Relaxed surfaces of BaAs2O6 (P63/mcm)

Miller indices refer to the conventional cell with roughly a = 4.9 Å, c = 11.7 Å. A slab's termination, or an adsorbate's site, needn't be the most stable one. Unless it was free, the lattice is the bulk crystal's, which may come from another functional.

A (10-12) slab (12 As, 6 Ba and 36 O atoms), relaxed in r2SCAN:
54
Lattice="4.8983 0 0 0 14.4585 0 0 0 24.8807" pbc="T T F"
O 2.707 5.594 7.907
O 4.64 12.823 7.907
O 3.947 3.181 8.076
O 3.4 10.41 8.076
O 1.53 2.59 8.686
As 2.505 4.135 8.705
O 0.919 9.819 8.686
As 4.842 11.364 8.705
Ba 0.027 7.152 8.888
Ba 2.423 14.382 8.888
O 0.93 4.72 9.52
O 1.52 11.95 9.52
As 0.01 3.136 9.604
As 2.439 10.365 9.604
O 4.364 1.417 10.045
O 2.983 8.646 10.045
O 3.427 4.106 10.208
O 3.92 11.335 10.208
O 0.576 3.024 11.345
O 1.873 10.253 11.345
O 1.517 0.457 11.42
O 0.932 7.686 11.42
As 0 1.392 11.858
As 2.449 8.621 11.858
O 3.396 7.109 12.216
O 3.951 14.338 12.216
Ba 2.289 4.621 12.44
Ba 0.16 11.85 12.44
O 3.396 2.133 12.665
O 3.951 9.362 12.665
As 2.449 0.621 13.023
As 0 7.85 13.023
O 0.932 1.556 13.461
O 0.576 6.218 13.535
O 1.517 8.785 13.461
O 1.873 13.447 13.535
O 3.427 5.136 14.672
O 3.92 12.365 14.672
O 2.983 0.596 14.835
O 4.364 7.825 14.835
As 0.01 6.106 15.277
As 2.439 13.336 15.277
O 0.93 4.522 15.361
O 1.52 11.751 15.361
Ba 0.027 2.09 15.993
Ba 2.423 9.319 15.993
As 2.505 5.107 16.175
O 1.53 6.652 16.194
As 4.842 12.336 16.175
O 0.919 13.881 16.194
O 3.947 6.061 16.805
O 3.4 13.291 16.805
O 2.707 3.648 16.974
O 4.64 10.877 16.974

A (10-10) slab (12 As, 6 Ba and 36 O atoms), relaxed in r2SCAN:
54
Lattice="4.8983 0 0 0 11.7077 0 0 0 27.5694" pbc="T T F"
O 1.11 0.965 7.551
O 1.11 4.889 7.551
O 3.788 6.819 7.551
O 3.788 10.743 7.551
As 0 0 8.27
As 0 5.854 8.27
Ba 2.075 2.927 9.147
Ba 2.824 8.781 9.147
O 4.246 1.038 9.588
O 4.246 4.816 9.588
O 0.653 6.891 9.588
O 0.653 10.67 9.588
As 0 0 11.017
As 0 5.854 11.017
O 1.493 1.058 11.169
O 1.493 4.796 11.169
O 3.405 6.912 11.169
O 3.405 10.65 11.169
O 3.953 1.021 12.186
O 3.953 4.833 12.186
O 0.945 6.875 12.186
O 0.945 10.686 12.186
As 2.449 0 12.374
As 2.449 5.854 12.374
O 1.898 1.047 13.785
Ba 0.008 2.927 13.785
O 1.898 4.807 13.785
O 3 6.901 13.785
Ba 4.89 8.781 13.785
O 3 10.66 13.785
As 2.449 0 15.196
As 2.449 5.854 15.196
O 3.953 1.021 15.384
O 3.953 4.833 15.384
O 0.945 6.875 15.384
O 0.945 10.686 15.384
O 1.493 1.058 16.4
O 1.493 4.796 16.4
O 3.405 6.912 16.4
O 3.405 10.65 16.4
As 0 0 16.553
As 0 5.854 16.553
O 4.246 1.038 17.981
O 4.246 4.816 17.981
O 0.653 6.891 17.981
O 0.653 10.67 17.981
Ba 2.075 2.927 18.422
Ba 2.824 8.781 18.422
As 0 0 19.3
As 0 5.854 19.3
O 1.11 0.965 20.019
O 1.11 4.889 20.019
O 3.788 6.819 20.019
O 3.788 10.743 20.019

A (10-11) slab (12 As, 6 Ba and 36 O atoms), relaxed in r2SCAN:
54
Lattice="4.8983 0 0 2.4491 12.4525 0 0 0 27.5762" pbc="T T F"
O 3.841 9.235 7.572
O 5.109 5.22 8.24
O 6.019 11.111 8.266
Ba 2.722 6.87 8.575
As 4.907 9.952 8.594
O 1.488 2.957 9.015
As 4.941 4.016 9.399
O 5.554 8.548 9.518
O 3.962 2.522 9.748
O 3.366 4.785 10.046
O 4.205 10.479 10.16
As 2.443 3.273 10.516
Ba 7.109 12.444 10.484
O 0.957 4.349 10.869
O 3.359 8.003 10.959
As 4.861 9.037 11.179
O 1.913 1.7 11.352
O 6.342 9.995 11.703
O 5.795 7.69 11.963
O 3.021 3.588 12.232
As 2.409 8.583 12.455
O 3.901 9.623 12.594
O 3.957 1.099 12.935
Ba 4.813 5.362 12.97
As 2.45 2.123 13.121
O 2.985 7.139 13.426
O 0.95 3.031 13.728
O 1.499 0.751 13.848
O 1.913 9.095 14.15
As 4.898 1.659 14.455
O 3.391 2.683 14.641
Ba 4.984 10.872 14.606
O 5.896 6.611 14.982
As 2.489 7.652 15.121
O 4.326 0.194 15.344
O 4.001 8.544 15.613
O 3.454 6.239 15.873
O 0.536 2.082 16.225
As 4.935 7.197 16.397
O 6.438 8.231 16.618
O 3.942 11.885 16.707
As 4.904 0.509 17.06
Ba 2.688 3.79 17.092
O 5.591 5.755 17.416
O 6.43 11.449 17.53
O 3.386 1.26 17.828
O 4.243 7.686 18.058
As 4.856 12.219 18.177
O 0.961 0.825 18.561
As 4.889 6.282 18.982
Ba 2.176 9.364 19.001
O 3.778 5.124 19.31
O 4.688 11.014 19.336
O 5.955 7 20.004

A (11-24) slab (24 As, 12 Ba and 72 O atoms), relaxed in r2SCAN:
108
Lattice="8.4841 0 0 0 15.2657 0 0 0 27.3775" pbc="T T F"
O 0 2.836 8.164
O 0 9.99 8.564
O 1.944 4.617 8.7
O 6.54 4.617 8.7
O 2.274 12.127 8.762
O 6.21 12.127 8.762
Ba 0 6.615 9.009
O 2.456 9.355 9.089
O 6.028 9.355 9.089
Ba 0 14.411 9.13
As 1.363 3.175 9.332
As 7.121 3.175 9.332
As 1.403 10.84 9.357
As 7.081 10.84 9.357
O 1.649 1.385 9.462
O 6.835 1.385 9.462
O 4.242 1.021 9.761
O 0 11.901 9.973
O 0 3.61 10.437
O 4.242 7.854 10.479
Ba 4.242 5.246 10.611
Ba 4.242 12.815 10.604
O 2.623 3.153 10.673
O 5.861 3.153 10.673
As 2.831 8.965 10.827
As 5.653 8.965 10.827
As 2.855 1.351 10.901
As 5.629 1.351 10.901
O 1.634 7.543 10.853
O 6.851 7.543 10.853
O 4.242 10.118 11.137
O 1.72 10.439 11.054
O 6.764 10.439 11.054
O 2.538 14.844 11.261
O 5.946 14.844 11.261
O 0 14.643 11.665
O 4.242 1.627 12.039
O 1.649 1.505 12.307
O 6.835 1.505 12.307
O 0 6.187 12.464
O 2.628 8.705 12.637
O 5.856 8.705 12.637
As 1.412 7.35 12.719
As 7.072 7.35 12.719
O 2.629 5.988 12.811
O 5.855 5.988 12.811
Ba 0 11.214 12.838
As 1.408 15.04 12.771
As 7.076 15.04 12.771
O 0 8.512 12.902
Ba 0 3.489 13.032
O 1.625 13.292 13.229
O 6.859 13.292 13.229
O 4.242 13.045 13.486
O 0 0.198 13.892
O 2.617 15.216 14.149
O 5.867 15.216 14.149
Ba 4.242 9.754 14.346
Ba 4.242 2.029 14.539
O 4.242 4.73 14.475
O 1.613 7.255 14.567
O 6.871 7.255 14.567
As 2.834 13.468 14.607
As 5.65 13.468 14.607
O 1.614 4.538 14.741
O 6.87 4.538 14.741
As 2.83 5.892 14.659
As 5.654 5.892 14.659
O 4.242 7.056 14.913
O 2.593 11.737 15.07
O 5.891 11.737 15.07
O 0 11.616 15.339
O 4.242 13.865 15.712
O 1.704 13.664 16.116
O 6.78 13.664 16.116
O 0 3.125 16.241
O 2.522 2.804 16.324
O 5.963 2.804 16.324
O 2.608 5.699 16.524
O 5.876 5.699 16.524
As 1.387 11.892 16.477
As 7.097 11.892 16.477
As 1.411 4.278 16.55
As 7.073 4.278 16.55
O 1.619 10.09 16.704
O 6.865 10.09 16.704
Ba 0 0.428 16.773
Ba 0 7.996 16.767
O 0 5.388 16.898
O 4.242 9.633 16.941
O 4.242 1.341 17.405
O 0 12.222 17.616
O 2.593 11.857 17.915
O 5.891 11.857 17.915
As 2.839 2.403 18.021
As 5.645 2.403 18.021
As 2.879 10.068 18.045
As 5.605 10.068 18.045
Ba 4.242 14.098 18.248
O 1.786 3.887 18.289
O 6.698 3.887 18.289
Ba 4.242 6.628 18.369
O 1.968 1.116 18.615
O 6.517 1.116 18.615
O 2.298 8.626 18.677
O 6.186 8.626 18.677
O 4.242 3.253 18.813
O 4.242 10.407 19.213
